Relaxed surfaces of Rb2MoO4 (Pnma)

Miller indices refer to the conventional cell with roughly a = 8.2 Å, b = 6.3 Å, c = 11.1 Å. A slab's termination, or an adsorbate's site, needn't be the most stable one. Unless it was free, the lattice is the bulk crystal's, which may come from another functional.

A (001) slab (4 Mo, 16 O and 8 Rb atoms), relaxed in PBEsol with the first 10 atoms held:
28
Lattice="6.4142 0 0 0 8.1295 0 0 0 25.9975" pbc="T T F"
Rb 1.604 1.393 11.013
Mo 1.604 5.811 11.22
O 0.159 6.227 12.157
O 3.049 6.227 12.157
Rb 4.811 3.981 12.562
Rb 4.811 8.045 13.435
O 0.159 2.162 13.841
O 3.049 2.162 13.841
Mo 1.604 1.747 14.778
Rb 1.604 5.457 14.984
Rb 1.604 4.016 8.1
O 3.357 1.962 8.446
O 6.265 1.962 8.446
Mo 4.811 2.463 9.303
O 4.811 4.233 9.499
O 1.604 6.68 9.676
Rb 4.811 6.978 9.724
O 4.811 1.625 10.886
O 1.604 4.078 10.89
O 1.604 0.013 15.108
O 4.811 5.69 15.112
O 1.604 2.615 16.321
Rb 4.811 2.914 16.274
O 4.811 0.168 16.499
Mo 4.811 6.528 16.694
O 3.357 6.027 17.552
O 6.265 6.027 17.552
Rb 1.604 8.081 17.897

A (013) slab (16 Mo, 64 O and 32 Rb atoms), relaxed in PBEsol with the first 48 atoms held:
112
Lattice="8.1295 0 0 0 22.1504 0 0 0 28.5757" pbc="T T F"
Rb 3.981 2.535 12.32
Rb 0.084 13.61 12.32
O 8.108 9.981 12.43
O 4.086 21.056 12.43
O 2.162 4.699 12.558
Rb 2.672 10.057 12.563
O 1.903 15.775 12.558
Rb 1.393 21.132 12.563
Mo 1.747 6.419 12.657
Mo 6.383 10.159 12.742
Mo 2.318 17.494 12.657
Mo 5.811 21.235 12.742
O 6.227 0.804 12.84
Rb 5.457 6.521 12.836
O 5.967 11.879 12.84
Rb 6.737 17.596 12.836
O 0.022 6.597 12.969
O 4.043 17.672 12.969
Rb 8.045 2.968 13.079
Rb 4.149 14.043 13.079
O 2.68 7.169 13.973
O 1.384 18.244 13.973
O 2.162 1.638 14.304
O 5.967 9.368 14.272
O 1.903 12.713 14.304
O 6.227 20.443 14.272
O 5.449 3.837 14.603
O 6.745 14.912 14.603
Rb 0.084 8.038 15.497
Rb 3.981 19.113 15.497
O 8.108 4.409 15.607
O 4.086 15.484 15.607
Rb 2.672 4.485 15.74
O 1.903 10.202 15.735
Rb 1.393 15.56 15.74
O 2.162 21.278 15.735
Mo 1.747 0.847 15.834
Mo 2.318 11.922 15.834
Mo 6.383 4.587 15.919
Mo 5.811 15.662 15.919
Rb 5.457 0.949 16.013
O 5.967 6.307 16.017
Rb 6.737 12.024 16.013
O 6.227 17.382 16.017
O 0.022 1.025 16.146
O 4.043 12.1 16.146
Rb 4.149 8.471 16.256
Rb 8.045 19.546 16.256
O 1.752 1.593 8.077
O 2.312 12.668 8.077
O 7.008 4.034 8.477
O 5.187 15.109 8.477
O 4.265 5.037 8.91
O 7.93 16.112 8.91
Rb 1.651 4.215 9.012
Rb 2.414 15.29 9.012
Rb 4.071 7.988 9.316
Rb 8.124 19.063 9.316
Mo 2.289 0.738 9.505
Mo 5.911 4.909 9.544
O 2.369 10.133 9.51
Mo 1.776 11.814 9.505
Mo 6.284 15.984 9.544
O 1.695 21.208 9.51
O 4.058 0.742 9.659
Rb 6.766 1.423 9.668
O 0.006 11.817 9.659
Rb 5.428 12.498 9.668
O 6.457 6.573 9.826
O 5.738 17.649 9.826
Rb 8.129 8.676 10.004
Rb 4.066 19.752 10.004
O 1.552 1.59 10.894
O 2.512 12.666 10.894
O 5.922 4.031 11.094
O 2.166 7.232 11.131
O 6.272 15.106 11.094
O 1.899 18.308 11.131
O 5.475 9.396 11.413
O 6.72 20.471 11.413
O 2.655 1.61 17.163
O 1.41 12.685 17.163
O 5.963 3.774 17.444
O 6.231 14.849 17.444
O 2.207 6.975 17.482
O 1.857 18.05 17.482
O 6.577 9.416 17.682
O 5.617 20.491 17.682
Rb 0.001 2.33 18.572
Rb 4.064 13.405 18.572
O 1.673 4.433 18.75
O 2.392 15.508 18.75
Rb 1.363 9.583 18.908
O 4.071 10.264 18.917
Rb 2.702 20.658 18.908
O 8.123 21.339 18.917
Mo 2.219 6.097 19.031
Mo 1.846 17.173 19.031
O 5.76 0.873 19.065
Mo 5.841 10.268 19.071
O 6.434 11.948 19.065
Mo 6.354 21.343 19.071
Rb 4.059 3.018 19.26
Rb 0.006 14.094 19.26
Rb 6.479 6.791 19.564
Rb 5.716 17.867 19.564
O 3.865 5.969 19.666
O 0.2 17.044 19.666
O 1.122 6.972 20.099
O 2.943 18.048 20.099
O 6.377 9.413 20.499
O 5.817 20.489 20.499

A (111) slab (12 Mo, 48 O and 24 Rb atoms), relaxed in PBEsol with the first 32 atoms held:
84
Lattice="10.3552 0 0 3.9731 12.0714 0 0 0 29.7182" pbc="T T F"
Rb 12.064 5.794 12.341
Rb 8.046 4.004 12.526
Rb 3.873 2.297 12.615
Rb 10.21 0.508 12.8
O 7.355 0.88 12.962
O 9.545 6.849 13.108
Rb 11.037 9.709 13.247
O 6.97 8.107 13.475
O 10.161 3.169 13.979
Mo 8.324 7.334 14.296
O 2.862 7.802 14.264
O 4.164 10.37 14.548
Mo 6.786 1.151 14.618
O 6.053 2.769 14.724
O 2.381 4.268 14.694
Rb 7.019 10.735 14.724
O 1.893 1.432 14.994
Rb 4.9 5.537 14.994
O 9.538 12.005 15.024
Mo 1.16 3.05 15.1
O 7.755 5.902 15.17
Mo 3.595 8.938 15.422
O 9.057 8.47 15.454
O 8.14 1.032 15.739
O 4.949 8.165 16.243
Rb 11.237 6.563 16.471
O 12.729 9.424 16.61
O 10.946 3.321 16.756
Rb 8.091 3.693 16.918
Rb 4.073 1.904 17.103
Rb 10.255 0.197 17.192
Rb 10.21 10.479 17.377
Rb 2.196 6.435 8.253
O 13.252 9.203 8.275
O 1.034 2.212 8.384
Rb 3.794 2.506 8.606
Rb 4.716 11.419 8.602
O 4.459 5.2 8.92
O 10.748 10.36 9.113
O 10.548 4.854 9.37
Mo 12.225 9.602 9.658
Mo 10.89 3.172 9.798
O 6.727 9.986 9.881
O 4.294 0.413 10.139
Rb 7.085 0.897 10.255
Rb 8.925 7.724 10.35
Mo 5.356 5.087 10.449
O 6.882 5.95 10.405
O 11.844 8.094 10.538
O 9.504 2.406 10.598
O 13.125 10.739 10.704
O 5.678 3.362 10.755
O 1.932 3.205 10.89
Mo 7.596 11.074 10.98
O 4.406 5.745 11.795
O 8.866 10.181 11.814
Rb 4.825 8.626 11.876
O 6.438 11.677 12.177
O 5.481 4.595 17.541
Rb 7.094 7.646 17.842
O 3.053 6.091 17.904
O 7.513 10.527 17.923
Mo 4.323 5.198 18.738
O 6.014 0.996 18.828
O 2.268 0.839 18.963
O 9.15 5.533 19.014
O 8.797 1.795 19.12
O 10.431 8.179 19.18
O 5.037 10.323 19.313
Mo 6.563 11.186 19.269
Rb 2.994 8.548 19.368
Rb 11.217 3.304 19.463
O 3.652 3.788 19.58
O 5.192 6.286 19.837
Mo 7.411 1.029 19.92
Mo 10.05 6.671 20.06
O 11.726 11.418 20.348
O 11.527 5.912 20.606
O 7.46 11.072 20.798
Rb 4.152 1.695 21.113
Rb 7.203 4.853 21.116
O 6.912 1.989 21.334
O 9.023 7.069 21.443
Rb 9.723 9.838 21.465

A (010) slab (8 Mo, 32 O and 16 Rb atoms), relaxed in PBEsol with the first 24 atoms held:
56
Lattice="8.1295 0 0 0 10.9709 0 0 0 28.4114" pbc="T T F"
O 4.086 0.604 12.602
Rb 1.393 0.757 12.602
Mo 5.811 0.964 12.602
Mo 1.747 4.522 12.602
Rb 5.457 4.728 12.602
O 0.022 4.882 12.602
O 2.68 6.037 12.602
Rb 0.084 7.791 12.602
Rb 4.149 8.665 12.602
O 6.745 10.419 12.602
O 6.227 1.9 14.047
O 2.162 3.585 14.047
O 5.967 7.386 14.364
O 1.903 9.07 14.364
O 1.384 0.551 15.809
Rb 3.981 2.306 15.809
Rb 8.045 3.179 15.809
O 5.449 4.934 15.809
O 8.108 6.089 15.809
Rb 2.672 6.243 15.809
Mo 6.383 6.449 15.809
Mo 2.318 10.007 15.809
Rb 6.737 10.214 15.809
O 4.043 10.367 15.809
O 5.115 7.047 8.108
O 1.05 9.409 8.108
Rb 2.234 6.858 8.746
Rb 6.298 9.598 8.746
O 7.753 5.927 8.774
O 3.688 10.529 8.774
Mo 6.085 6.204 9.316
Mo 2.02 10.253 9.316
Rb 3.912 2.271 9.63
Rb 7.977 3.215 9.63
O 1.303 0.857 9.712
O 5.367 4.629 9.712
O 6.094 7.227 10.769
O 2.029 9.23 10.769
O 6.187 1.911 11.152
O 2.122 3.575 11.152
O 6.008 7.396 17.259
O 1.943 9.06 17.259
O 6.1 1.741 17.642
O 2.036 3.744 17.642
O 2.762 6.342 18.7
O 6.827 10.114 18.7
Rb 0.153 7.756 18.782
Rb 4.217 8.7 18.782
Mo 6.109 0.718 19.096
Mo 2.045 4.767 19.096
O 4.441 0.442 19.637
O 0.377 5.044 19.637
Rb 1.831 1.373 19.666
Rb 5.896 4.113 19.666
O 7.079 1.562 20.303
O 3.014 3.923 20.303
